Relaxed structures from a DFT study of Cl substituting for Co at the coincidence interface of B20 CoSi(001) with O-terminated α-quartz SiO2(0001)

They can include metastable forms and reference structures, such as a clean host or a free molecule. Learned potentials proposed many of the starting structures, and made any amorphous part.

A slab (ClCo80O84Si116, net moment 19.2 μB), relaxed in r2SCAN with the first 53 atoms held:
281
Lattice="8.7644 0 0 -4.3822 17.5288 0 0 0 35.24" pbc="T T F"
Si 1.779 1.91 15.223
Si 1.935 6.838 15.227
Si 5.923 9.866 15.174
Si 1.665 12.05 15.224
Si -2.712 14.77 15.237
Si 5.79 0.029 15.268
Si 5.902 5.007 15.296
O 5.599 11.293 15.894
O 2.257 5.487 15.989
O 2.32 0.68 16.086
O -2.026 13.551 16.119
O 5.605 1.396 16.151
O 0.958 2.953 16.174
O -3.425 15.816 16.23
O 1.158 16.252 16.186
O 5.63 6.295 16.271
O 6.083 8.739 16.335
O 1.351 13.187 16.349
O 1.503 8 16.36
O 1.635 10.843 16.373
O 6.093 3.86 16.478
Si -2.283 12.115 17.011
Si 5.41 2.585 17.376
Si 5.689 7.503 17.513
Co 2.191 9.478 17.699
Si 1.246 11.928 17.727
Si 1.324 3.064 17.773
Si 1.353 16.142 17.834
Si -3.097 16.15 17.826
Co 2.169 0.791 17.932
Co 6.529 5.221 17.875
Co 2.159 5.287 17.875
Si 1.224 7.343 17.906
Co -2.199 9.685 18.043
Co 2.145 14.01 18.05
Co 6.538 0.801 18.093
Co -2.212 14.024 18.121
Si -0.047 0.686 18.599
Si -0.047 5.081 18.567
Si -0.059 9.455 18.641
Si 4.325 13.792 18.649
Co 3.506 2.916 18.703
Si 4.292 5.077 18.677
Si 4.324 9.534 18.676
Co -0.844 11.763 18.687
Si 4.316 0.619 18.761
Co 7.871 2.94 18.836
Co -0.959 7.318 18.767
Co 3.523 7.393 18.766
Si -0.055 13.936 18.759
Co 3.342 11.687 18.855
Co -0.933 16.084 18.909
Co 3.48 16.097 18.883
O 3.843 3.487 6.536
O -0.761 5.771 6.503
O 3.691 8.125 6.607
O -0.446 11.117 6.556
O -0.415 16.076 6.571
O 7.139 1.264 6.729
O 3.516 12.847 6.78
O 6.396 2.262 7.749
O 1.09 4.45 7.742
O 1.151 9.532 7.782
O 1.084 14.438 7.925
O 2.405 15.052 7.931
O 2.388 5.025 8.041
Si -0.182 5.53 7.99
Si 3.531 3.781 8.1
Si 3.532 8.796 8.068
O 2.457 10.094 8.08
Si -0.072 10.656 8.055
Si 3.467 13.755 8.111
Si -0.099 15.621 8.083
Si 7.649 1.361 8.265
O 4.854 14.467 8.53
O 0.3 1.997 8.612
O 4.867 9.464 8.673
O 0.43 6.81 8.756
O -1.312 9.946 8.798
O -1.334 14.914 8.84
O 2.894 2.528 8.911
O 4.759 4.415 8.934
O 7.416 4.904 8.919
O 0.468 11.811 9.042
O 0.448 16.804 9.041
O 3.003 7.638 9.07
O 7.361 0.178 9.311
O 2.985 12.823 9.344
Si 6.144 9.564 9.645
Si -2.713 14.6 9.6
Si 1.507 2.204 9.67
Si 6.117 4.525 9.793
Si 1.614 7.202 9.77
Si 1.658 12.228 10.036
Si 1.662 17.111 10.046
O 6.436 8.155 10.388
O -2.513 13.231 10.439
O 1.638 0.854 10.525
O 6.431 3.107 10.525
O 1.101 8.469 10.635
O 1.17 3.424 10.674
O -3.09 15.766 10.65
O 1.898 5.988 10.795
O 5.814 10.66 10.795
O 2.12 15.775 10.826
O 5.872 5.642 10.945
O 2.118 10.942 10.902
O 5.527 0.691 11.109
O 1.066 13.345 11.058
Si -2.834 12.091 11.517
Si -2.983 17.126 11.493
Si 1.474 4.679 11.625
Si 6.089 7.114 11.559
Si 1.509 9.651 11.631
Si 5.981 2.113 11.721
Si 1.546 14.667 11.843
O 4.738 7.593 12.314
O 4.556 12.425 12.312
O 0.133 10.045 12.376
O 4.412 17.274 12.368
O 4.737 2.747 12.518
O 0.106 4.935 12.455
O -1.689 17.077 12.459
O 2.697 4.412 12.642
O -1.652 12.006 12.638
O 0.277 15.271 12.624
O 7.241 1.889 12.716
O -1.479 7.05 12.665
O 2.624 9.181 12.694
O 2.723 14.286 12.888
Si 8.182 0.792 13.449
Si 3.842 8.4 13.371
Si -0.635 11.01 13.387
Si -0.648 16.325 13.415
Si 3.781 3.595 13.49
Si -0.536 6.007 13.468
Si 3.834 13.28 13.466
O 0.699 1.52 14.087
O 0.284 17.456 14.11
O 0.656 6.79 14.222
O 4.75 9.492 14.162
O 0.442 11.906 14.204
O 4.721 4.652 14.303
O 4.942 14.136 14.266
O -1.427 10.051 14.434
O 3.052 2.634 14.539
O 3.241 7.379 14.456
O 3.068 12.245 14.478
O -1.494 15.453 14.475
O 7.267 0.053 14.585
O 7.304 5.21 14.551
Co 1.255 2.034 20.025
Si 6.479 4.248 20.013
Si 2.15 4.277 20.022
Co 5.621 6.392 20.035
Si 2.135 8.647 20.029
Co 1.222 10.752 19.992
Co 5.623 2.052 20.088
Co 1.259 6.404 20.054
Si 6.482 8.626 20.07
Co 5.623 10.805 20.115
Si -2.289 12.989 20.096
Si 2.106 13.035 20.113
Co -3.169 15.181 20.117
Si -2.279 17.414 20.116
Si 2.132 17.416 20.125
Co 1.237 15.191 20.167
Si 3.478 2.077 20.888
Si 7.881 2.074 20.906
Si -0.888 6.437 20.86
Si 3.492 6.442 20.876
Si -0.915 10.827 20.861
Si 3.486 10.823 20.912
Si 3.487 15.205 20.943
Co 0.03 4.188 20.966
Co 4.375 4.191 20.954
Co 0.009 8.587 20.965
Co 4.384 8.579 20.976
Co 0.005 12.945 20.997
Co 4.358 12.95 21.033
Si -0.919 15.204 20.965
Co 0.008 17.357 21.04
Co 4.377 17.358 21.032
Co 2.189 5.109 22.23
Co 6.567 5.114 22.188
Co -2.217 9.499 22.228
Co 2.177 9.522 22.212
Co 2.165 0.761 22.252
Co 6.574 0.762 22.263
Si 1.317 2.885 22.318
Si 5.676 2.892 22.298
Si 1.309 7.245 22.261
Si 5.693 7.248 22.279
Si 1.284 11.631 22.31
Si 5.695 11.641 22.333
Co -2.226 13.878 22.267
Co 2.187 13.885 22.276
Si -3.098 16.021 22.338
Si 1.292 16.037 22.366
Si -0.065 5.075 23.089
Si 4.316 5.06 23.11
Co -0.94 7.31 23.129
Co 3.45 7.3 23.123
Si -0.096 9.468 23.096
Si 4.325 9.45 23.117
Si -0.085 13.838 23.128
Si -0.071 0.702 23.169
Si 4.276 0.706 23.167
Co 3.453 2.929 23.197
Co 7.804 2.953 23.154
Co -0.941 11.681 23.182
Co 3.411 11.704 23.186
Si 4.316 13.832 23.168
Co -0.977 16.1 23.17
Co 3.417 16.073 23.197
Co 5.627 2.026 24.431
Co 1.25 6.374 24.392
Co 5.623 6.375 24.419
Si 2.148 8.601 24.433
Co 1.271 10.723 24.418
Co 1.258 2.016 24.473
Si 2.146 4.222 24.528
Si 6.522 4.282 24.509
Si 6.519 8.618 24.505
Co 5.63 10.76 24.468
Co 1.284 15.122 24.459
Co -3.169 15.154 24.488
Si -2.253 12.994 24.564
Si 2.127 12.961 24.63
Si -2.296 17.378 24.599
Si 2.123 17.399 24.59
Si -0.951 15.153 25.199
Si 7.898 2.098 25.304
Co 0.008 4.24 25.349
Si 3.508 6.448 25.29
Si -0.868 6.459 25.303
Co 4.396 8.55 25.326
Co -0.007 8.6 25.284
Si 3.504 10.821 25.349
Co -0.051 13.039 25.324
Si 3.523 2.06 25.423
Co 4.389 4.194 25.448
Si -0.8 10.864 25.433
Co 4.389 12.942 25.393
Si 3.509 15.121 25.402
Co -0.014 17.306 25.36
Co 4.291 17.388 25.36
Co 2.223 9.435 26.531
Co 2.192 5.16 26.585
Co 6.585 5.208 26.612
Si 1.286 7.325 26.632
Co -2.187 9.512 26.61
Co 2.223 0.756 26.69
Co 6.467 1 26.688
Si 5.787 3.068 26.752
Co 2.117 13.726 26.843
Co -2.23 13.903 26.767
Co 2.172 16.274 26.789
Si 1.403 2.967 26.872
Co 1.108 11.484 26.863
Si 5.712 11.604 26.932
Si 5.655 7.293 26.955
Co 0.161 15.216 27.106
Si -0.058 0.84 27.429
Co 3.393 7.331 27.444
Co -3.992 15.997 27.353
Co 7.93 3.001 27.465
Co -0.849 7.351 27.481
Si 4.36 9.437 27.51
Si -0.057 9.497 27.521
Co 3.461 11.561 27.49
Si -1.769 16.19 27.47
Si 4.48 0.191 27.558
Si -0.021 5.111 27.6
Si 4.29 5.234 27.584
Si -0.274 13.061 27.606
Si 4.399 13.62 27.618
Si 2.843 15.193 28.609
Si 1.97 10.346 28.734
Si 1.724 6.299 28.751
Cl 4.461 4.285 29.459

A slab (ClCo80O84Si116, net moment 20.6 μB), relaxed in r2SCAN with the first 53 atoms held:
281
Lattice="8.7644 0 0 -4.3822 17.5288 0 0 0 35.24" pbc="T T F"
Si 1.779 1.91 15.223
Si 1.935 6.838 15.227
Si 5.923 9.866 15.174
Si 1.665 12.05 15.224
Si -2.712 14.77 15.237
Si 5.79 0.029 15.268
Si 5.902 5.007 15.296
O 5.599 11.293 15.894
O 2.257 5.487 15.989
O 2.32 0.68 16.086
O -2.026 13.551 16.119
O 5.605 1.396 16.151
O 0.958 2.953 16.174
O -3.425 15.816 16.23
O 1.158 16.252 16.186
O 5.63 6.295 16.271
O 6.083 8.739 16.335
O 1.351 13.187 16.349
O 1.503 8 16.36
O 1.635 10.843 16.373
O 6.093 3.86 16.478
Si -2.283 12.115 17.011
Si 5.41 2.585 17.376
Si 5.689 7.503 17.513
Co 2.191 9.478 17.699
Si 1.246 11.928 17.727
Si 1.324 3.064 17.773
Si 1.353 16.142 17.834
Si -3.097 16.15 17.826
Co 2.169 0.791 17.932
Co 6.529 5.221 17.875
Co 2.159 5.287 17.875
Si 1.224 7.343 17.906
Co -2.199 9.685 18.043
Co 2.145 14.01 18.05
Co 6.538 0.801 18.093
Co -2.212 14.024 18.121
Si -0.047 0.686 18.599
Si -0.047 5.081 18.567
Si -0.059 9.455 18.641
Si 4.325 13.792 18.649
Co 3.506 2.916 18.703
Si 4.292 5.077 18.677
Si 4.324 9.534 18.676
Co -0.844 11.763 18.687
Si 4.316 0.619 18.761
Co 7.871 2.94 18.836
Co -0.959 7.318 18.767
Co 3.523 7.393 18.766
Si -0.055 13.936 18.759
Co 3.342 11.687 18.855
Co -0.933 16.084 18.909
Co 3.48 16.097 18.883
O 3.844 3.486 6.537
O -0.759 5.768 6.504
O 3.687 8.125 6.612
O -0.451 11.107 6.558
O -0.424 16.075 6.577
O 7.136 1.269 6.733
O 3.519 12.855 6.784
O 6.393 2.265 7.755
O 1.087 4.448 7.757
O 1.146 9.531 7.797
O 1.082 14.442 7.927
O 2.403 15.056 7.936
O 2.389 5.028 8.031
Si -0.183 5.533 7.994
Si 3.532 3.784 8.1
Si 3.53 8.798 8.072
O 2.455 10.096 8.078
Si -0.076 10.658 8.06
Si 3.466 13.76 8.116
Si -0.102 15.624 8.089
Si 7.647 1.365 8.27
O 4.851 14.476 8.538
O 0.297 2.002 8.617
O 4.865 9.469 8.676
O 0.43 6.815 8.755
O -1.315 9.953 8.81
O -1.336 14.918 8.85
O 2.892 2.535 8.915
O 4.76 4.418 8.932
O 7.416 4.909 8.927
O 0.467 11.819 9.039
O 0.448 16.807 9.045
O 3.003 7.641 9.076
O 7.361 0.18 9.313
O 2.984 12.824 9.346
Si -2.715 14.597 9.608
Si 1.507 2.198 9.673
Si 6.14 9.564 9.652
Si 6.115 4.526 9.796
Si 1.614 7.197 9.772
Si 1.657 12.227 10.036
Si 1.663 17.111 10.05
O 6.433 8.151 10.386
O -2.514 13.217 10.431
O 1.643 0.834 10.505
O 6.429 3.107 10.526
O 1.171 3.402 10.697
O 1.102 8.452 10.653
O -3.09 15.749 10.675
O 1.901 5.968 10.78
O 5.808 10.652 10.809
O 2.12 15.773 10.826
O 2.115 10.932 10.891
O 5.867 5.641 10.95
O 5.53 0.69 11.115
O 1.07 13.339 11.065
Si -2.839 12.089 11.52
Si -2.985 17.123 11.495
Si 1.471 4.674 11.628
Si 6.083 7.115 11.561
Si 1.505 9.649 11.634
Si 5.977 2.115 11.724
Si 1.543 14.668 11.845
O 4.73 7.599 12.309
O 4.55 12.433 12.308
O 0.1 4.944 12.447
O 0.127 10.052 12.37
O 4.406 17.286 12.361
O 4.728 2.751 12.511
O -1.696 17.087 12.468
O -1.659 12.009 12.644
O 0.269 15.275 12.615
O 7.233 1.898 12.725
O 2.688 4.419 12.654
O -1.488 7.054 12.671
O 2.618 9.191 12.704
O 2.716 14.292 12.897
Si 8.179 0.798 13.449
Si 3.838 8.403 13.372
Si -0.638 11.012 13.387
Si -0.651 16.328 13.415
Si 3.778 3.597 13.491
Si -0.539 6.011 13.468
Si 3.831 13.284 13.467
O 0.698 1.522 14.086
O 0.285 17.455 14.109
O 0.655 6.791 14.222
O 4.751 9.492 14.162
O 0.442 11.906 14.204
O 4.722 4.651 14.303
O 4.941 14.138 14.267
O -1.427 10.051 14.434
O 3.054 2.632 14.541
O 3.241 7.38 14.456
O 3.068 12.245 14.478
O -1.494 15.452 14.475
O 7.267 0.054 14.585
O 7.304 5.21 14.551
Co 1.254 2.034 20.022
Si 6.477 4.248 20.009
Si 2.149 4.276 20.018
Co 5.619 6.393 20.035
Si 2.136 8.649 20.029
Co 1.22 10.751 19.995
Co 5.624 2.051 20.087
Co 1.253 6.403 20.058
Si 6.479 8.626 20.069
Co 5.623 10.805 20.116
Si -2.29 12.987 20.095
Si 2.105 13.035 20.115
Co -3.169 15.183 20.118
Si -2.278 17.416 20.118
Si 2.131 17.413 20.127
Co 1.239 15.189 20.17
Si 3.478 2.072 20.887
Si 7.878 2.068 20.902
Si -0.893 6.439 20.861
Si 3.493 6.447 20.877
Si -0.917 10.831 20.863
Si 3.484 10.822 20.913
Si 3.486 15.204 20.944
Co 0.026 4.188 20.97
Co 4.376 4.192 20.95
Co 0.007 8.586 20.968
Co 4.382 8.58 20.977
Co 0.007 12.945 21.003
Co 4.354 12.948 21.027
Si -0.914 15.204 20.964
Co 0.016 17.357 21.037
Co 4.372 17.355 21.035
Co 2.179 5.116 22.216
Co 6.568 5.112 22.184
Co -2.214 9.499 22.227
Co 2.173 9.523 22.215
Co 2.165 0.756 22.256
Co 6.581 0.757 22.272
Si 1.313 2.878 22.305
Si 5.673 2.887 22.296
Si 5.692 7.25 22.278
Si 1.309 7.251 22.27
Si 1.281 11.634 22.314
Si 5.698 11.643 22.332
Co -2.217 13.87 22.255
Co 2.182 13.893 22.286
Si -3.087 16.024 22.326
Si 1.288 16.033 22.381
Si -0.071 5.087 23.087
Si 4.313 5.067 23.094
Co -0.942 7.316 23.13
Co 3.45 7.302 23.133
Si -0.096 9.474 23.101
Si 4.326 9.45 23.118
Si -0.086 13.849 23.145
Si -0.064 0.687 23.179
Si 4.28 0.695 23.17
Co 3.443 2.929 23.17
Co 7.8 2.95 23.155
Co -0.938 11.691 23.189
Co 3.41 11.701 23.182
Si 4.311 13.823 23.155
Co -0.96 16.097 23.161
Co 3.406 16.084 23.226
Co 5.621 2.015 24.42
Co 1.251 6.381 24.407
Co 5.633 6.375 24.413
Si 2.149 8.61 24.436
Co 1.266 10.734 24.43
Co -3.173 15.147 24.426
Co 1.241 2.015 24.468
Si 2.127 4.236 24.495
Si 6.513 4.261 24.529
Si 6.518 8.623 24.508
Co 5.63 10.761 24.467
Co 1.275 15.128 24.516
Si -2.246 13.008 24.572
Si 2.124 12.964 24.615
Si -2.29 17.365 24.604
Si 2.125 17.379 24.643
Si -1.01 15.196 25.204
Si 3.476 2.054 25.335
Si 7.879 2.112 25.297
Co 4.381 4.214 25.343
Co -0.004 4.255 25.323
Si 3.527 6.439 25.311
Si -0.875 6.464 25.308
Co 4.392 8.55 25.341
Co -0.004 8.607 25.289
Si 3.508 10.827 25.345
Si -0.809 10.876 25.433
Co 4.397 12.95 25.381
Co -0.05 13.068 25.364
Si 3.564 15.164 25.441
Co 4.331 17.348 25.391
Co -0.019 17.354 25.388
Co 2.221 9.451 26.541
Co 2.181 5.155 26.579
Co 6.555 5.206 26.615
Si 1.305 7.337 26.617
Co -2.189 9.517 26.611
Co 2.145 0.734 26.698
Co 6.529 0.977 26.656
Co 2.217 13.792 26.796
Co -2.22 13.925 26.768
Si 1.279 2.952 26.86
Si 5.66 7.298 26.943
Co 1.114 11.526 26.868
Si 5.71 11.617 26.912
Co 2.194 16.247 26.932
Si 5.643 3.056 27.009
Co 0.068 15.269 27.112
Si 4.37 0.819 27.433
Si -0.067 0.892 27.396
Co 7.855 3.03 27.411
Co 3.45 2.988 27.47
Si 4.309 5.155 27.525
Co 3.408 7.306 27.488
Co -0.838 7.365 27.487
Si 4.357 9.444 27.521
Si -0.06 9.522 27.514
Co 3.451 11.582 27.473
Si -0.068 5.106 27.572
Si 4.416 13.657 27.607
Si -0.249 13.127 27.662
Si -1.937 16.211 27.689
Si 1.582 6.375 28.744
Si 1.964 10.383 28.738
Si 1.63 14.851 28.761
Cl -2.383 16.222 29.741

A slab (Co81O84Si116, net moment 21.5 μB), relaxed in r2SCAN with the first 53 atoms held:
281
Lattice="8.7644 0 0 -4.3822 17.5288 0 0 0 35.24" pbc="T T F"
Si 1.779 1.91 15.223
Si 1.935 6.838 15.227
Si 5.923 9.866 15.174
Si 1.665 12.05 15.224
Si -2.712 14.77 15.237
Si 5.79 0.029 15.268
Si 5.902 5.007 15.296
O 5.599 11.293 15.894
O 2.257 5.487 15.989
O 2.32 0.68 16.086
O -2.026 13.551 16.119
O 5.605 1.396 16.151
O 0.958 2.953 16.174
O -3.425 15.816 16.23
O 1.158 16.252 16.186
O 5.63 6.295 16.271
O 6.083 8.739 16.335
O 1.351 13.187 16.349
O 1.503 8 16.36
O 1.635 10.843 16.373
O 6.093 3.86 16.478
Si -2.283 12.115 17.011
Si 5.41 2.585 17.376
Si 5.689 7.503 17.513
Co 2.191 9.478 17.699
Si 1.246 11.928 17.727
Si 1.324 3.064 17.773
Si 1.353 16.142 17.834
Si -3.097 16.15 17.826
Co 2.169 0.791 17.932
Co 6.529 5.221 17.875
Co 2.159 5.287 17.875
Si 1.224 7.343 17.906
Co -2.199 9.685 18.043
Co 2.145 14.01 18.05
Co 6.538 0.801 18.093
Co -2.212 14.024 18.121
Si -0.047 0.686 18.599
Si -0.047 5.081 18.567
Si -0.059 9.455 18.641
Si 4.325 13.792 18.649
Co 3.506 2.916 18.703
Si 4.292 5.077 18.677
Si 4.324 9.534 18.676
Co -0.844 11.763 18.687
Si 4.316 0.619 18.761
Co 7.871 2.94 18.836
Co -0.959 7.318 18.767
Co 3.523 7.393 18.766
Si -0.055 13.936 18.759
Co 3.342 11.687 18.855
Co -0.933 16.084 18.909
Co 3.48 16.097 18.883
O 3.837 3.48 6.535
O -0.763 5.763 6.504
O 3.689 8.121 6.612
O -0.453 11.11 6.556
O -0.422 16.068 6.571
O 7.143 1.259 6.729
O 3.516 12.845 6.784
O 6.402 2.261 7.747
O 1.092 4.449 7.748
O 1.152 9.533 7.784
O 1.088 14.441 7.921
O 2.41 15.053 7.932
O 2.391 5.026 8.039
Si -0.18 5.53 7.991
Si 3.533 3.781 8.099
Si 3.533 8.796 8.071
O 2.459 10.095 8.08
Si -0.072 10.656 8.056
Si 3.469 13.755 8.113
Si -0.098 15.62 8.083
Si 7.654 1.36 8.265
O 4.858 14.467 8.529
O 0.306 1.994 8.61
O 0.432 6.814 8.749
O 4.87 9.465 8.673
O -1.31 9.948 8.805
O -1.329 14.914 8.847
O 2.898 2.531 8.917
O 4.765 4.416 8.924
O 7.422 4.904 8.927
O 0.472 11.815 9.037
O 0.452 16.807 9.036
O 3.005 7.64 9.075
O 7.364 0.18 9.313
O 2.987 12.825 9.347
Si 6.145 9.563 9.648
Si -2.711 14.598 9.601
Si 1.51 2.2 9.672
Si 6.118 4.524 9.793
Si 1.612 7.202 9.768
Si 1.659 12.228 10.035
Si 1.663 17.111 10.045
O 6.436 8.152 10.387
O -2.513 13.225 10.436
O 1.641 0.847 10.521
O 6.429 3.106 10.524
O 1.099 8.465 10.638
O 1.168 3.416 10.679
O -3.091 15.76 10.655
O 1.891 5.982 10.789
O 5.813 10.656 10.8
O 2.119 15.774 10.824
O 5.868 5.64 10.944
O 2.118 10.939 10.897
O 5.526 0.69 11.109
O 1.068 13.342 11.059
Si -2.835 12.089 11.518
Si -2.982 17.123 11.494
Si 1.474 4.676 11.624
Si 6.089 7.112 11.559
Si 1.508 9.649 11.631
Si 5.981 2.111 11.721
Si 1.546 14.667 11.843
O 4.74 7.593 12.315
O 4.555 12.426 12.311
O 0.133 10.047 12.375
O 4.412 17.273 12.367
O 4.74 2.745 12.521
O 0.109 4.931 12.459
O -1.689 17.076 12.46
O 2.703 4.415 12.634
O -1.653 12.006 12.64
O 0.276 15.27 12.623
O 7.242 1.888 12.714
O -1.478 7.046 12.663
O 2.623 9.181 12.693
O 2.723 14.288 12.888
Si 8.183 0.791 13.448
Si 3.842 8.4 13.371
Si -0.636 11.01 13.387
Si -0.648 16.324 13.416
Si 3.782 3.596 13.488
Si -0.535 6.005 13.469
Si 3.834 13.281 13.466
O 0.699 1.519 14.086
O 0.285 17.455 14.109
O 0.655 6.79 14.224
O 4.749 9.492 14.163
O 0.441 11.906 14.205
O 4.721 4.653 14.303
O 4.942 14.136 14.266
O -1.428 10.05 14.433
O 3.049 2.639 14.537
O 3.241 7.378 14.455
O 3.067 12.245 14.477
O -1.493 15.451 14.476
O 7.267 0.054 14.585
O 7.304 5.21 14.552
Co 1.258 2.03 20.029
Si 2.152 4.279 20.017
Si 6.492 4.252 20.018
Co 1.269 6.406 20.05
Co 5.627 6.395 20.023
Si 2.133 8.65 20.033
Co 1.221 10.758 19.988
Co 5.634 2.045 20.088
Si 6.49 8.63 20.073
Co 5.622 10.807 20.114
Si -2.297 12.989 20.095
Si 2.104 13.034 20.117
Co -3.167 15.19 20.12
Si -2.278 17.416 20.103
Si 2.134 17.409 20.131
Co 1.232 15.19 20.175
Si 3.491 2.077 20.883
Si 7.883 2.071 20.907
Co 4.39 4.191 20.946
Si -0.878 6.444 20.857
Si 3.499 6.451 20.873
Si -0.916 10.822 20.859
Si 3.478 10.819 20.908
Si 3.487 15.2 20.944
Co 0.031 4.186 20.958
Co 0.008 8.599 20.962
Co 4.383 8.585 20.968
Co 0.004 12.946 21.007
Co 4.34 12.945 21.031
Si -0.92 15.207 20.973
Co 4.378 17.355 21.041
Co 0.01 17.353 21.052
Co 2.191 0.752 22.242
Co 2.2 5.108 22.206
Co 6.572 5.123 22.183
Si 1.32 7.259 22.249
Co -2.224 9.498 22.232
Co 2.179 9.529 22.223
Co 6.58 0.754 22.278
Si 1.323 2.879 22.293
Si 5.694 2.893 22.303
Si 5.696 7.254 22.268
Si 1.282 11.63 22.311
Si 5.677 11.633 22.321
Co -2.225 13.871 22.261
Co 2.173 13.896 22.296
Si -3.073 16.032 22.331
Si 1.287 16.034 22.381
Si -0.065 5.076 23.067
Si 4.336 5.08 23.083
Co -0.933 7.31 23.113
Co 3.452 7.315 23.125
Si 4.314 9.441 23.116
Si -0.09 9.46 23.092
Si -0.102 13.843 23.148
Si -0.052 0.707 23.166
Si 4.303 0.711 23.188
Co 3.479 2.921 23.153
Co 7.808 2.94 23.165
Co -0.951 11.678 23.165
Co 3.397 11.703 23.217
Si 4.295 13.816 23.158
Co -0.952 16.142 23.225
Co 3.406 16.093 23.237
Co 1.274 2.028 24.445
Si 2.141 4.231 24.42
Co 1.255 6.376 24.358
Co 5.661 6.398 24.405
Co 1.256 10.735 24.414
Co -3.2 15.148 24.436
Co 5.641 2.01 24.47
Si 6.549 4.285 24.514
Si 2.152 8.621 24.475
Si 6.517 8.615 24.488
Co 5.583 10.749 24.462
Si -2.294 12.97 24.501
Co 1.217 15.16 24.508
Si 2.085 12.973 24.645
Si 2.107 17.396 24.615
Si -2.26 17.388 24.662
Si 7.912 2.087 25.326
Co 0.02 4.239 25.319
Co 4.417 4.24 25.326
Si -0.864 6.474 25.287
Si 3.549 6.458 25.267
Co 0.003 8.601 25.287
Co -0.081 13.019 25.336
Si -1.059 15.15 25.255
Si 3.511 2.144 25.362
Co 4.386 8.551 25.367
Si 3.443 10.793 25.38
Si -0.841 10.861 25.357
Co 4.349 12.916 25.375
Si 3.535 15.212 25.434
Co 4.359 17.388 25.36
Co 0 17.331 25.545
Co 2.204 5.148 26.456
Si 1.299 7.178 26.548
Co 6.631 5.217 26.634
Co -2.176 9.497 26.593
Co -2.321 13.658 26.649
Co 2.253 0.887 26.697
Co 6.57 0.851 26.695
Co 2.204 9.372 26.667
Co 2.161 13.914 26.715
Co 1.189 11.514 26.847
Si 1.302 2.954 26.861
Si 5.733 3.064 26.877
Si 5.717 7.326 26.928
Si 5.686 11.554 26.887
Co -2.87 16.005 26.896
Si 1.494 16.193 27.039
Co -0.215 14.912 27.193
Si -0.054 9.626 27.445
Si 0.025 0.827 27.484
Co 7.911 3.006 27.457
Co 3.461 3.208 27.537
Si 4.476 5.24 27.464
Co 3.374 7.274 27.534
Co -0.736 7.385 27.51
Si 4.368 9.437 27.544
Co 3.463 11.659 27.497
Co 3.643 16.156 27.542
Si 0.025 5.139 27.579
Si -0.481 12.769 27.615
Si 4.353 13.88 27.552
Si 4.466 1.166 27.654
Si -1.026 16.738 27.999
Si 1.406 8.063 28.742
Si 2.451 5.267 28.753
